Relaxed structures from a DFT study of the 180° domain wall on (100) in tetragonal BaTiO3

They can include metastable forms and reference structures, such as a clean host or a free molecule. Learned potentials proposed many of the starting structures, and made any amorphous part.

The unit cell (1 Ba, 3 O and 1 Ti atoms), relaxed in r2SCAN+rVV10:
5
Lattice="3.8878 0 0 0 3.8878 0 0 0 4.1916" pbc="T T T"
Ba 0 0 0.003
O 1.944 0 1.981
O 0 1.944 1.981
Ti 1.944 1.944 2.18
O 1.944 1.944 3.999

The unit cell (1 Ba, 3 O and 1 Ti atoms), relaxed in r2SCAN:
5
Lattice="3.8925 0 0 0 3.8925 0 0 0 4.2628" pbc="T T T"
Ba 0 0 0.024
O 1.946 0 2.008
O 0 1.946 2.008
Ti 1.946 1.946 2.236
O 1.946 1.946 4.041

The unit cell (1 Ba, 3 O and 1 Ti atoms), relaxed in PBEsol:
5
Lattice="3.8763 0 0 0 3.8763 0 0 0 4.1747" pbc="T T T"
Ba 0 0 0.008
O 1.938 0 1.968
O 0 1.938 1.968
Ti 1.938 1.938 2.17
O 1.938 1.938 3.989
